Relaxed structures from a DFT study of interstitial Cu at the coherent twin boundary on (111) in ZnSe (F-43m)

They can include metastable forms and reference structures, such as a clean host or a free molecule. Learned potentials proposed many of the starting structures, and made any amorphous part.

A guest at one site (CuSe120Zn120, charge +1), relaxed in r2SCAN:
241
Lattice="12.0207 -6.9402 0 0 13.8803 0 0 0 32.7394" pbc="T T T"
Se 6.015 -3.472 2.434
Se 10.007 -3.466 2.425
Se 4.01 -0.006 2.429
Se 8.009 0.002 2.429
Se 12.019 0.002 2.429
Se 2.039 3.488 2.411
Se 6.019 3.471 2.427
Se 10.02 3.471 2.434
Se 4.014 6.944 2.427
Se 8.012 6.936 2.432
Se 2.005 10.401 2.429
Se 0 13.866 2.425
Zn 0.027 2.327 3.067
Zn 6.013 -1.162 3.243
Zn 10.014 -1.148 3.224
Zn 4.029 2.304 3.226
Zn 8.018 2.314 3.243
Zn 2.008 5.803 3.226
Zn 6.009 5.78 3.244
Zn 10.006 5.781 3.246
Zn 8.008 9.241 3.246
Zn -0.001 9.255 3.243
Zn 4.011 9.254 3.243
Zn 2.011 12.713 3.224
Se 11.981 -4.652 5.615
Se 6 -1.159 5.705
Se 9.968 -1.142 5.693
Se 4.024 2.312 5.692
Se 8.008 2.314 5.704
Se 12.015 2.302 5.705
Se 2.012 5.795 5.692
Se 6.002 5.776 5.705
Se 10.004 5.774 5.709
Se 4.007 9.245 5.704
Se 8.001 9.243 5.709
Se 1.994 12.67 5.693
Zn 11.983 -2.206 6.44
Zn 2.08 1.067 6.44
Zn 7.984 -2.332 6.532
Zn 6.022 1.147 6.537
Zn 10.007 1.171 6.534
Zn 4.006 4.624 6.532
Zn 7.999 4.62 6.536
Zn 11.992 4.607 6.532
Zn 2.003 8.108 6.537
Zn 5.999 8.084 6.536
Zn 9.983 8.075 6.533
Zn 4.016 11.547 6.534
Cu 0.746 2.742 7.792
Se 7.981 -2.334 8.99
Se 2.037 1.144 9.032
Se 10.013 1.146 8.993
Se 6.013 1.152 8.996
Se 4.011 4.627 8.991
Se 8.005 4.618 8.995
Se 11.988 4.606 8.99
Se 0.007 4.659 9.032
Se 2.003 8.098 8.996
Se 6.001 8.09 8.995
Se 10.003 8.086 9.011
Se 3.998 11.565 8.993
Zn 5.993 -1.154 9.835
Zn 9.922 -1.145 9.834
Zn 8.013 2.31 9.83
Zn 12.016 2.293 9.835
Zn 6.015 5.784 9.832
Zn 9.997 5.763 9.841
Zn 7.988 9.242 9.841
Zn 4.006 9.251 9.83
Zn 1.968 12.632 9.835
Zn 4.05 2.338 9.851
Zn 2.049 5.805 9.851
Zn 11.926 -4.684 10.044
Se 6.01 -1.16 12.276
Se 10.018 -1.162 12.271
Se 4.016 2.312 12.287
Se 8.015 2.309 12.274
Se 2.009 5.788 12.287
Se 6.01 5.781 12.276
Se 10.012 5.777 12.282
Se 8.008 9.248 12.282
Se -0.001 9.252 12.276
Se 4.006 9.253 12.274
Se 2.001 12.723 12.271
Se 0.001 2.311 12.399
Zn 9.978 -3.457 13.137
Zn 4.011 -0.005 13.105
Zn 8.011 -0.001 13.104
Zn 2.043 3.491 13.132
Zn 6.022 3.472 13.111
Zn 10.015 3.461 13.108
Zn 0 6.943 13.105
Zn 4.016 6.945 13.111
Zn 8.009 6.935 13.111
Zn 12.015 6.896 13.137
Zn 2.004 10.405 13.105
Zn 6.004 10.409 13.108
Se 4.005 -0.004 15.547
Se 8.013 -0.003 15.547
Se 12.019 -0.003 15.547
Se 10.017 3.465 15.55
Se 2.002 10.407 15.547
Se 6.008 10.409 15.55
Se 10.01 -3.469 15.571
Se 2.009 3.471 15.568
Se 6.013 3.469 15.552
Se 4.009 6.939 15.552
Se 8.013 6.937 15.552
Se 0 13.87 15.571
Zn 8.004 -2.311 16.384
Zn 2.007 1.152 16.38
Zn 6.01 1.154 16.371
Zn 10.015 1.153 16.374
Zn 0 4.629 16.38
Zn 4.015 4.629 16.383
Zn 8.016 4.624 16.377
Zn 2.003 8.094 16.371
Zn 6.011 8.097 16.377
Zn 10.013 8.092 16.381
Zn -0.001 11.553 16.384
Zn 4.005 11.563 16.374
Se 8.011 -2.314 18.826
Se 2.004 1.154 18.823
Se 6.01 1.154 18.817
Se 10.017 1.153 18.818
Se 0 4.625 18.823
Se 4.01 4.626 18.825
Se 8.015 4.624 18.821
Se 2.003 8.094 18.817
Se 6.011 8.095 18.821
Se 10.017 8.094 18.824
Se 0 11.561 18.826
Se 4.006 11.565 18.818
Zn 6.007 -1.157 19.641
Zn 10.016 -1.159 19.641
Zn 0 2.311 19.64
Zn 4.009 2.311 19.64
Zn 8.013 2.31 19.638
Zn 2.004 5.782 19.64
Zn 6.013 5.783 19.642
Zn 10.017 5.78 19.642
Zn 0 9.247 19.641
Zn 4.006 9.251 19.638
Zn 8.013 9.252 19.642
Zn 2.004 12.72 19.641
Se 6.01 -1.158 22.088
Se 10.017 -1.159 22.088
Se 0.001 2.311 22.088
Se 4.008 2.311 22.088
Se 8.014 2.311 22.086
Se 2.004 5.782 22.088
Se 6.012 5.782 22.089
Se 10.018 5.781 22.089
Se 0 9.25 22.088
Se 4.007 9.251 22.086
Se 8.014 9.252 22.089
Se 2.004 12.721 22.088
Zn 10.018 -3.472 22.908
Zn 4.007 -0.002 22.909
Zn 8.014 -0.002 22.908
Zn 2.004 3.468 22.907
Zn 6.011 3.468 22.908
Zn 10.017 3.467 22.908
Zn 0 6.937 22.909
Zn 4.008 6.939 22.908
Zn 8.015 6.938 22.909
Zn 2.004 10.407 22.908
Zn 6.01 10.408 22.908
Zn 0.001 13.878 22.908
Se 10.018 -3.472 25.366
Se 0.001 -0.002 25.366
Se 4.007 -0.002 25.366
Se 8.014 -0.002 25.366
Se 2.004 3.468 25.365
Se 6.012 3.468 25.365
Se 10.018 3.468 25.366
Se 0.001 6.938 25.366
Se 4.008 6.938 25.365
Se 8.016 6.939 25.366
Se 2.004 10.408 25.366
Se 6.011 10.408 25.366
Zn 8.015 -4.628 26.178
Zn 6.011 -1.159 26.178
Zn 10.018 -1.158 26.179
Zn 0.001 2.312 26.178
Zn 4.008 2.312 26.177
Zn 8.015 2.311 26.179
Zn 2.005 5.782 26.177
Zn 6.012 5.782 26.176
Zn 10.019 5.781 26.178
Zn 0.001 9.251 26.178
Zn 4.008 9.252 26.179
Zn 2.005 12.721 26.179
Se 8.015 -4.628 28.633
Se 6.01 -1.158 28.633
Se 10.018 -1.158 28.634
Se 0.001 2.312 28.634
Se 4.008 2.312 28.632
Se 8.015 2.312 28.634
Se 2.005 5.782 28.632
Se 6.015 5.783 28.631
Se 10.019 5.782 28.633
Se 0.001 9.251 28.633
Se 4.008 9.251 28.634
Se 2.005 12.721 28.634
Zn 10.018 -5.785 29.439
Zn 8.014 -2.314 29.438
Zn 2.005 1.154 29.438
Zn 6.011 1.155 29.44
Zn 10.018 1.156 29.442
Zn 0.001 4.626 29.438
Zn 4.011 4.627 29.433
Zn 8.016 4.625 29.441
Zn 2.005 8.095 29.44
Zn 6.012 8.096 29.441
Zn 0.002 11.564 29.439
Zn 4.009 11.564 29.442
Se 8.011 -2.312 31.899
Se 2.005 1.154 31.9
Se 6.01 1.156 31.9
Se 10.017 1.156 31.903
Se 0.001 4.625 31.9
Se 4.017 4.63 31.893
Se 8.018 4.626 31.901
Se 2.005 8.093 31.9
Se 6.014 8.097 31.901
Se 10.018 8.095 31.901
Se 0.002 11.56 31.899
Se 4.009 11.564 31.903
Zn 6.012 -3.472 32.71
Zn 10.012 -3.469 32.694
Zn 4.009 -0.003 32.703
Zn 8.013 0.001 32.706
Zn 2.015 3.474 32.681
Zn 6.016 3.469 32.704
Zn 10.018 3.469 32.71
Zn 0 6.94 32.703
Zn 4.011 6.942 32.704
Zn 8.014 6.938 32.707
Zn 2.006 10.405 32.706
Zn 0.001 13.872 32.694

A guest at one site (CuSe120Zn120, charge +1), relaxed in r2SCAN:
241
Lattice="12.0207 -6.9402 0 0 13.8803 0 0 0 32.7394" pbc="T T T"
Cu 6.015 1.159 1.607
Se 12.013 -6.934 2.435
Se 10.019 -3.482 2.436
Se 1.994 3.476 2.438
Se 10.029 3.476 2.438
Se 0.011 6.946 2.436
Se 3.998 6.946 2.435
Se 8.025 6.945 2.436
Se 2.006 10.399 2.435
Se 6.012 10.399 2.438
Se 3.982 -0.015 2.454
Se 8.044 -0.017 2.456
Se 6.012 3.503 2.455
Zn 8.017 -4.626 3.279
Zn 6.012 -1.208 3.307
Zn 10.12 -1.215 3.312
Zn 0.002 2.311 3.28
Zn 3.964 2.34 3.306
Zn 8.06 2.339 3.307
Zn 2.007 5.785 3.28
Zn 10.018 5.785 3.279
Zn 6.012 5.9 3.312
Zn 0.002 9.252 3.279
Zn 4.007 9.255 3.28
Zn 1.905 12.666 3.311
Se 2.008 -1.155 5.733
Se 6.013 -1.157 5.732
Se 10.017 -1.156 5.734
Se -0.001 2.315 5.721
Se 4.009 2.314 5.732
Se 8.016 2.313 5.732
Se 2.002 5.785 5.721
Se 6.013 5.781 5.734
Se 10.023 5.785 5.721
Se 8.016 9.25 5.721
Se 0.005 9.256 5.721
Se 4.01 9.25 5.721
Zn 10.019 -5.784 6.559
Zn 8.015 -2.324 6.561
Zn 1.997 1.163 6.56
Zn 6.013 1.157 6.564
Zn 10.028 1.163 6.561
Zn 0.006 4.625 6.564
Zn 3.999 4.631 6.56
Zn 8.026 4.631 6.561
Zn 2.006 8.097 6.558
Zn 6.013 8.101 6.564
Zn -0.001 11.565 6.563
Zn 4.01 11.556 6.56
Se 10.019 -5.784 9.005
Se 4.009 -2.314 9.006
Se 8.016 -2.314 9.006
Se 2.005 1.156 9.006
Se 6.012 1.156 9.007
Se 10.02 1.156 9.006
Se 0.003 4.626 9.008
Se 4.009 4.627 9.006
Se 8.016 4.627 9.006
Se 2.005 8.097 9.005
Se 6.012 8.097 9.008
Se 0.001 11.566 9.008
Zn 8.017 -4.628 9.834
Zn 2.005 -1.157 9.833
Zn 6.012 -1.158 9.833
Zn 10.019 -1.157 9.833
Zn 0.001 2.312 9.834
Zn 4.008 2.314 9.833
Zn 8.017 2.314 9.833
Zn 2.006 5.784 9.834
Zn 6.012 5.783 9.833
Zn 10.019 5.784 9.834
Zn 0.003 9.253 9.834
Zn 4.008 9.253 9.834
Se 8.015 -4.627 12.277
Se 2.005 -1.157 12.276
Se 6.012 -1.157 12.276
Se 10.019 -1.157 12.276
Se 0.001 2.313 12.277
Se 4.008 2.313 12.276
Se 8.015 2.313 12.276
Se 2.005 5.783 12.277
Se 6.012 5.783 12.276
Se 10.019 5.783 12.277
Se 0.001 9.253 12.277
Se 4.008 9.253 12.277
Zn 6.012 -3.47 13.097
Zn 10.019 -3.47 13.097
Zn 0.001 0 13.097
Zn 4.008 0 13.097
Zn 8.015 0 13.097
Zn 2.005 3.47 13.097
Zn 6.012 3.47 13.097
Zn 10.019 3.47 13.097
Zn 0.001 6.94 13.097
Zn 4.008 6.94 13.097
Zn 8.015 6.94 13.097
Zn 2.005 10.41 13.097
Se 6.011 -3.47 15.545
Se 10.018 -3.47 15.545
Se 0.001 0 15.545
Se 4.008 0 15.544
Se 8.014 0 15.545
Se 2.004 3.47 15.545
Se 6.011 3.47 15.545
Se 10.018 3.47 15.545
Se 0.001 6.94 15.545
Se 4.008 6.94 15.545
Se 8.014 6.94 15.545
Se 2.004 10.41 15.545
Zn 10.018 -5.783 16.361
Zn 4.008 -2.313 16.361
Zn 8.014 -2.313 16.361
Zn 2.004 1.157 16.361
Zn 6.011 1.157 16.361
Zn 10.018 1.157 16.361
Zn 0.001 4.627 16.361
Zn 4.008 4.627 16.361
Zn 8.014 4.627 16.361
Zn 2.004 8.097 16.361
Zn 6.011 8.097 16.361
Zn 0.001 11.567 16.361
Se 10.017 -5.783 18.813
Se 4.007 -2.313 18.813
Se 8.014 -2.313 18.813
Se 2.004 1.157 18.813
Se 6.011 1.157 18.813
Se 10.017 1.157 18.813
Se 0 4.627 18.813
Se 4.007 4.627 18.813
Se 8.014 4.627 18.813
Se 2.004 8.097 18.813
Se 6.011 8.097 18.813
Se 0 11.567 18.813
Zn 8.014 -4.627 19.624
Zn 2.004 -1.156 19.625
Zn 6.01 -1.156 19.625
Zn 10.017 -1.156 19.625
Zn 0 2.314 19.625
Zn 4.007 2.314 19.625
Zn 8.014 2.314 19.625
Zn 2.003 5.784 19.625
Zn 6.01 5.784 19.625
Zn 10.017 5.784 19.624
Zn 0 9.254 19.625
Zn 4.007 9.254 19.624
Se 8.014 -4.627 22.08
Se 2.003 -1.156 22.081
Se 6.01 -1.157 22.082
Se 10.017 -1.156 22.081
Se -0.001 2.314 22.08
Se 4.006 2.314 22.082
Se 8.014 2.314 22.082
Se 2.003 5.784 22.08
Se 6.01 5.784 22.081
Se 10.017 5.784 22.08
Se 0 9.254 22.08
Se 4.006 9.254 22.08
Zn 6.01 -3.471 22.893
Zn 10.017 -3.47 22.895
Zn 0 0 22.895
Zn 4.006 0 22.894
Zn 8.014 0 22.894
Zn 2.002 3.471 22.893
Zn 6.01 3.471 22.894
Zn 10.018 3.471 22.893
Zn 0 6.941 22.895
Zn 4.006 6.94 22.895
Zn 8.014 6.94 22.895
Zn 2.003 10.411 22.895
Se 10.016 -3.47 25.361
Se -0.001 0.001 25.361
Se 4.006 0 25.362
Se 8.014 0 25.362
Se 2 3.472 25.359
Se 6.01 3.471 25.362
Se 10.02 3.472 25.359
Se -0.001 6.941 25.361
Se 4.006 6.94 25.361
Se 8.014 6.94 25.361
Se 2.003 10.41 25.361
Se 6.01 10.407 25.359
Zn 8.015 -4.627 26.169
Zn 12.019 -4.627 26.168
Zn 6.01 -1.162 26.158
Zn 10.018 -1.157 26.167
Zn 4.002 2.316 26.159
Zn 8.018 2.316 26.159
Zn 2.003 5.785 26.168
Zn 6.01 5.785 26.167
Zn 10.017 5.785 26.169
Zn 0.001 9.253 26.169
Zn 4.005 9.253 26.169
Zn 2.002 12.723 26.167
Se 8.014 -4.628 28.631
Se 12.019 -4.626 28.631
Se 6.01 -1.173 28.628
Se 10.02 -1.158 28.631
Se 3.992 2.322 28.628
Se 8.027 2.322 28.628
Se 2.002 5.785 28.631
Se 6.01 5.787 28.631
Se 10.017 5.785 28.631
Se 0.001 9.254 28.631
Se 4.006 9.253 28.631
Se 2 12.722 28.63
Zn 6.01 1.157 29.306
Zn 10.017 -5.783 29.44
Zn 8.024 -2.318 29.437
Zn 1.993 1.15 29.437
Zn 10.027 1.15 29.437
Zn 0.003 4.625 29.439
Zn 4.008 4.639 29.437
Zn 8.012 4.639 29.437
Zn 12.017 4.625 29.439
Zn 2.003 8.097 29.44
Zn 6.01 8.101 29.439
Zn 3.996 11.562 29.437
Se 10.017 -5.784 31.903
Se 8.014 -2.325 31.902
Se 1.993 1.163 31.902
Se 6.01 1.157 31.867
Se 10.027 1.163 31.902
Se 0 4.627 31.902
Se 3.996 4.633 31.902
Se 8.024 4.632 31.902
Se 2.004 8.097 31.903
Se 6.011 8.098 31.902
Se -0.001 11.567 31.902
Se 4.007 11.556 31.902
Zn 10.026 -3.474 32.716
Zn 3.962 -0.025 32.688
Zn 8.059 -0.026 32.689
Zn 1.998 3.474 32.722
Zn 6.01 3.522 32.688
Zn 10.023 3.473 32.722
Zn 0.007 6.935 32.716
Zn 4.008 6.949 32.716
Zn 8.013 6.949 32.716
Zn 12.014 6.935 32.715
Zn 1.996 10.408 32.716
Zn 6.011 10.404 32.722

A guest at one site (CuSe120Zn120, charge +1), relaxed in r2SCAN:
241
Lattice="12.0207 -6.9402 0 0 13.8803 0 0 0 32.7394" pbc="T T T"
Se 10.01 -3.475 2.435
Se 4 -0.005 2.436
Se 8.007 -0.005 2.435
Se 12.013 -0.005 2.435
Se 1.997 3.465 2.436
Se 6.003 3.465 2.436
Se 10.011 3.465 2.435
Se 4 6.935 2.435
Se 8.007 6.935 2.435
Se 12.014 6.935 2.435
Se 1.997 10.405 2.435
Se 6.003 10.405 2.435
Zn 12.013 -4.632 3.242
Zn 6.004 -1.163 3.242
Zn 10.01 -1.162 3.243
Zn 4 2.308 3.244
Zn 8.008 2.308 3.242
Zn 12.014 2.308 3.243
Zn 1.996 5.779 3.242
Zn 6.004 5.779 3.242
Zn 10.011 5.778 3.243
Zn 4 9.248 3.243
Zn 8.007 9.248 3.243
Zn 1.996 12.718 3.242
Se 12.012 -4.631 5.702
Se 6.004 -1.164 5.702
Se 10.01 -1.162 5.703
Se 4 2.308 5.708
Se 8.009 2.309 5.702
Se 12.014 2.308 5.703
Se 1.995 5.78 5.702
Se 6.006 5.78 5.702
Se 10.011 5.779 5.703
Se 4 9.248 5.703
Se 8.007 9.248 5.703
Se 1.996 12.716 5.702
Zn 8.008 -2.32 6.515
Zn 12.013 -2.318 6.513
Zn 1.992 1.149 6.505
Zn 6.009 1.149 6.505
Zn 10.012 1.151 6.515
Zn 4 4.628 6.505
Zn 8.008 4.622 6.513
Zn 12.013 4.621 6.515
Zn 1.996 8.093 6.515
Zn 6.004 8.093 6.515
Zn 10.009 8.091 6.515
Zn 4 11.561 6.513
Se 8.008 -2.32 8.984
Se 12.011 -2.317 8.984
Se 1.982 1.143 8.982
Se 6.018 1.143 8.982
Se 10.012 1.151 8.984
Se 4 4.639 8.982
Se 8.01 4.623 8.984
Se 12.013 4.62 8.984
Se 1.996 8.093 8.984
Se 6.004 8.093 8.984
Se 10.009 8.092 8.984
Se 4 11.558 8.984
Zn 4 2.308 9.658
Zn 12.004 -4.625 9.792
Zn 6.003 -1.174 9.792
Zn 10.007 -1.16 9.794
Zn 8.017 2.315 9.792
Zn 12.014 2.308 9.795
Zn 1.986 5.784 9.792
Zn 6.015 5.784 9.792
Zn 10.014 5.78 9.794
Zn 4 9.245 9.794
Zn 8.007 9.248 9.795
Zn 1.997 12.706 9.792
Se 4 2.308 12.22
Se 12.004 -4.638 12.256
Se 6.014 -1.168 12.256
Se 10.01 -1.162 12.256
Se 8.017 2.302 12.256
Se 12.014 2.308 12.257
Se 1.997 5.79 12.256
Se 6.003 5.79 12.256
Se 10.011 5.779 12.256
Se 4 9.248 12.256
Se 8.007 9.248 12.257
Se 1.986 12.713 12.256
Zn 4 -0.056 13.042
Zn 1.952 3.491 13.042
Zn 6.048 3.491 13.042
Zn 10.004 -3.47 13.07
Zn 8.013 -0.008 13.076
Zn 12.006 -0.002 13.07
Zn 10.017 3.47 13.07
Zn 4 6.942 13.076
Zn 8.015 6.938 13.07
Zn 12.008 6.932 13.076
Zn 1.998 10.397 13.07
Zn 6.002 10.397 13.07
Cu 4 2.308 14.7
Se 10.001 -3.481 15.529
Se 4 -0.037 15.548
Se 8.017 -0.011 15.531
Se 12.014 0.006 15.529
Se 1.969 3.481 15.548
Se 6.031 3.481 15.548
Se 10.02 3.459 15.529
Se 4 6.947 15.531
Se 8.006 6.946 15.529
Se 12.004 6.929 15.531
Se 1.986 10.4 15.529
Se 6.013 10.4 15.529
Zn 8.005 -2.319 16.373
Zn 11.913 -2.26 16.406
Zn 1.952 1.126 16.4
Zn 6.048 1.126 16.4
Zn 10.01 1.153 16.373
Zn 12.015 4.621 16.373
Zn 4 4.673 16.4
Zn 8.108 4.68 16.406
Zn 1.995 8.091 16.373
Zn 6.005 8.091 16.373
Zn 10.01 8.093 16.373
Zn 4 11.445 16.405
Se 8.01 -2.32 18.815
Se 12.016 -2.32 18.828
Se 10.013 1.149 18.815
Se 1.996 1.152 18.826
Se 6.003 1.151 18.826
Se 4 4.622 18.826
Se 8.005 4.62 18.828
Se 12.011 4.62 18.815
Se 1.997 8.095 18.815
Se 6.003 8.095 18.815
Se 10.008 8.09 18.815
Se 4 11.564 18.828
Zn 12.005 -4.638 19.649
Zn 6.013 -1.166 19.649
Zn 8.016 2.302 19.649
Zn 12.014 2.308 19.646
Zn 1.998 5.789 19.649
Zn 6.002 5.789 19.649
Zn 8.007 9.248 19.646
Zn 1.987 12.714 19.649
Zn 10.007 -1.16 19.652
Zn 4 2.308 19.651
Zn 10.014 5.78 19.652
Zn 4 9.244 19.652
Se 12.013 -4.632 22.088
Se 6.004 -1.162 22.088
Se 10.01 -1.162 22.091
Se 4 2.308 22.089
Se 8.007 2.308 22.088
Se 12.014 2.308 22.087
Se 1.996 5.779 22.088
Se 6.003 5.779 22.088
Se 10.01 5.778 22.09
Se 4 9.248 22.091
Se 8.007 9.248 22.087
Se 1.996 12.718 22.088
Zn 10.009 -3.476 22.919
Zn 4 -0.006 22.918
Zn 8.007 -0.005 22.92
Zn 12.014 -0.004 22.919
Zn 1.995 3.465 22.918
Zn 6.004 3.465 22.918
Zn 10.011 3.464 22.919
Zn 4 6.935 22.92
Zn 8.007 6.936 22.919
Zn 12.014 6.935 22.92
Zn 1.995 10.404 22.919
Zn 6.004 10.404 22.919
Se 10.01 -3.475 25.368
Se 4 -0.005 25.368
Se 8.007 -0.005 25.369
Se 12.014 -0.005 25.369
Se 1.996 3.465 25.368
Se 6.003 3.465 25.368
Se 10.01 3.465 25.368
Se 4 6.935 25.369
Se 8.007 6.935 25.369
Se 12.014 6.935 25.369
Se 1.996 10.405 25.369
Se 6.003 10.405 25.369
Zn 12.014 -4.632 26.191
Zn 6.003 -1.162 26.191
Zn 10.01 -1.162 26.191
Zn 4 2.308 26.19
Zn 8.007 2.308 26.191
Zn 12.014 2.308 26.191
Zn 1.996 5.778 26.191
Zn 6.004 5.778 26.191
Zn 10.01 5.778 26.191
Zn 4 9.249 26.191
Zn 8.007 9.248 26.191
Zn 1.997 12.718 26.191
Se 12.014 -4.632 28.638
Se 6.003 -1.162 28.638
Se 10.01 -1.162 28.638
Se 4 2.308 28.637
Se 8.007 2.308 28.638
Se 12.014 2.308 28.638
Se 1.996 5.778 28.638
Se 6.003 5.778 28.638
Se 10.01 5.778 28.638
Se 4 9.248 28.638
Se 8.007 9.248 28.638
Se 1.997 12.719 28.638
Zn 8.007 -2.318 29.454
Zn 12.014 -2.319 29.454
Zn 1.997 1.152 29.454
Zn 6.003 1.152 29.454
Zn 10.01 1.152 29.454
Zn 4 4.621 29.454
Zn 8.007 4.622 29.454
Zn 12.014 4.622 29.454
Zn 1.997 8.092 29.454
Zn 6.003 8.092 29.454
Zn 10.01 8.092 29.454
Zn 4 11.562 29.454
Se 8.007 -2.319 31.906
Se 12.014 -2.319 31.907
Se 1.997 1.152 31.906
Se 6.003 1.152 31.906
Se 10.01 1.152 31.906
Se 4 4.621 31.906
Se 8.007 4.621 31.907
Se 12.014 4.622 31.906
Se 1.997 8.092 31.906
Se 6.003 8.092 31.906
Se 10.01 8.092 31.906
Se 4 11.562 31.907
Zn 10.01 -3.475 32.718
Zn 4 -0.005 32.719
Zn 8.007 -0.005 32.718
Zn 12.014 -0.005 32.718
Zn 1.997 3.465 32.719
Zn 6.003 3.465 32.719
Zn 10.011 3.465 32.718
Zn 4 6.935 32.718
Zn 8.007 6.935 32.718
Zn 12.014 6.935 32.718
Zn 1.997 10.405 32.718
Zn 6.003 10.405 32.718
